Relaxed structures: Fm-3m Pt(110) on Fm-3m Tl2PtCl6(110)

6 cells of Pt(110) on 1 of Tl2PtCl6(110), with [1-1-1] along [1-10]; the film is strained by +0.6% and +0.6% in the plane and −0.5% along its normal. The learned potential PET-MAD placed the film on the substrate, for up to three pairs of terminations. DFT then relaxed up to 6 Å on each side of the interface, with the rest of the substrate held and the rest of the film rigid, and the same atoms of each slab alone.

The interface (Cl36Pt60Tl12), relaxed in r2SCAN+rVV10:
108
Lattice="6.8572 0 0 0 9.6976 0 0 0 46.08" pbc="T T F"
Cl 1.765 4.833 6.611
Cl 5.082 4.837 6.606
Pt 3.426 4.846 8.235
Cl 3.422 7.182 8.244
Tl 0.007 2.535 8.313
Cl 3.429 2.512 8.265
Tl 0.001 7.185 8.291
Cl 1.784 4.849 9.91
Cl 5.069 4.851 9.908
Cl 1.653 0.001 10.085
Cl 5.2 9.696 10.089
Pt 0 0 11.734
Cl 6.855 2.333 11.733
Tl 3.427 2.435 11.725
Tl 3.433 7.269 11.719
Cl 0.001 7.366 11.735
Cl 1.646 0 13.386
Cl 5.212 0 13.386
Cl 1.783 4.849 13.523
Cl 5.074 4.849 13.523
Tl 0 2.424 15.169
Cl 3.429 2.521 15.169
Pt 3.429 4.849 15.169
Cl 3.429 7.176 15.169
Tl 0 7.273 15.169
Cl 1.783 4.849 16.814
Cl 5.074 4.849 16.814
Cl 1.646 0 16.952
Cl 5.212 0 16.952
Pt 0 0 18.597
Cl 0 2.327 18.597
Tl 3.429 2.424 18.597
Tl 3.429 7.273 18.597
Cl 0 7.37 18.597
Cl 1.646 0 20.243
Cl 5.212 0 20.243
Cl 1.783 4.849 20.38
Cl 5.074 4.849 20.38
Cl 3.449 2.431 21.842
Tl 0.01 7.27 21.849
Tl 6.791 2.439 21.899
Pt 3.433 4.738 22.049
Cl 3.423 7.066 22.259
Cl 1.556 0.412 23.591
Cl 1.823 4.566 23.729
Cl 5.085 4.596 23.697
Cl 5.108 0.313 24.117
Cl 0.174 7.273 24.903
Pt 0.158 9.576 25.365
Tl 3.618 6.324 25.887
Cl 0.152 2.16 26.21
Tl 3.553 2.527 26.475
Cl 2.212 9.195 26.454
Cl 5.557 8.89 27.087
Pt 4.578 0.758 28.648
Pt 0.007 2.4 28.588
Pt 2.222 4.048 28.618
Pt 4.407 5.665 28.616
Pt 6.642 7.298 28.657
Pt 2.182 8.901 28.731
Pt 4.54 3.24 29.812
Pt 6.751 4.873 29.774
Pt 2.13 6.445 29.82
Pt 2.308 1.654 29.851
Pt 6.818 0.028 30.005
Pt 4.44 8.04 29.995
Pt 4.538 0.846 31.347
Pt 6.839 2.477 31.25
Pt 2.247 4.065 31.331
Pt 4.508 5.649 31.346
Pt 2.227 8.904 31.323
Pt 6.783 7.266 31.36
Pt 6.814 0.033 32.725
Pt 2.242 1.643 32.681
Pt 4.539 3.25 32.678
Pt 6.818 4.846 32.666
Pt 2.225 6.485 32.675
Pt 4.51 8.107 32.724
Pt 4.519 0.827 34.084
Pt 6.805 2.443 34.084
Pt 2.233 4.059 34.084
Pt 4.519 5.676 34.084
Pt 6.805 7.292 34.084
Pt 2.233 8.908 34.084
Pt 6.807 0.02 35.437
Pt 2.235 1.636 35.437
Pt 4.521 3.252 35.437
Pt 6.807 4.869 35.437
Pt 2.235 6.485 35.437
Pt 4.521 8.101 35.437
Pt 4.523 0.828 36.806
Pt 6.809 2.445 36.806
Pt 2.237 4.061 36.806
Pt 4.523 5.677 36.806
Pt 6.809 7.293 36.806
Pt 2.237 8.91 36.806
Pt 6.812 0.017 38.31
Pt 2.24 1.633 38.31
Pt 4.526 3.25 38.31
Pt 6.812 4.866 38.31
Pt 2.24 6.482 38.31
Pt 4.526 8.099 38.31
Pt 4.527 0.826 39.464
Pt 6.813 2.442 39.464
Pt 2.242 4.058 39.464
Pt 4.527 5.674 39.464
Pt 6.813 7.291 39.464
Pt 2.242 8.907 39.464

The strained slab of Fm-3m Pt(110) alone (Pt54), relaxed in r2SCAN+rVV10:
54
Lattice="6.8572 0 0 0 9.6976 0 0 0 24" pbc="T T F"
Pt 4.532 0.816 6.643
Pt 6.818 2.433 6.643
Pt 2.247 4.049 6.643
Pt 4.533 5.665 6.644
Pt 6.819 7.282 6.644
Pt 2.247 8.898 6.644
Pt 6.816 0.008 7.763
Pt 2.244 1.624 7.763
Pt 4.531 3.24 7.763
Pt 6.817 4.856 7.763
Pt 2.245 6.473 7.764
Pt 4.531 8.089 7.764
Pt 4.524 0.813 9.298
Pt 6.81 2.429 9.298
Pt 2.239 4.045 9.298
Pt 4.524 5.662 9.298
Pt 6.81 7.278 9.298
Pt 2.238 8.895 9.298
Pt 6.808 0.005 10.61
Pt 2.236 1.621 10.61
Pt 4.523 3.237 10.61
Pt 6.808 4.853 10.61
Pt 2.237 6.469 10.61
Pt 4.522 8.086 10.61
Pt 4.523 0.813 12.008
Pt 6.809 2.429 12.008
Pt 2.237 4.046 12.008
Pt 4.523 5.662 12.008
Pt 6.809 7.278 12.008
Pt 2.237 8.894 12.008
Pt 6.81 0.006 13.361
Pt 2.239 1.622 13.361
Pt 4.525 3.239 13.361
Pt 6.81 4.855 13.361
Pt 2.239 6.471 13.361
Pt 4.525 8.088 13.361
Pt 4.527 0.815 14.73
Pt 6.813 2.431 14.73
Pt 2.241 4.047 14.73
Pt 4.527 5.664 14.73
Pt 6.813 7.28 14.73
Pt 2.241 8.896 14.73
Pt 6.816 0.004 16.234
Pt 2.244 1.62 16.234
Pt 4.53 3.236 16.234
Pt 6.816 4.852 16.234
Pt 2.244 6.469 16.234
Pt 4.53 8.085 16.234
Pt 4.531 0.812 17.388
Pt 6.817 2.428 17.388
Pt 2.245 4.045 17.388
Pt 4.531 5.661 17.388
Pt 6.817 7.277 17.388
Pt 2.245 8.893 17.388
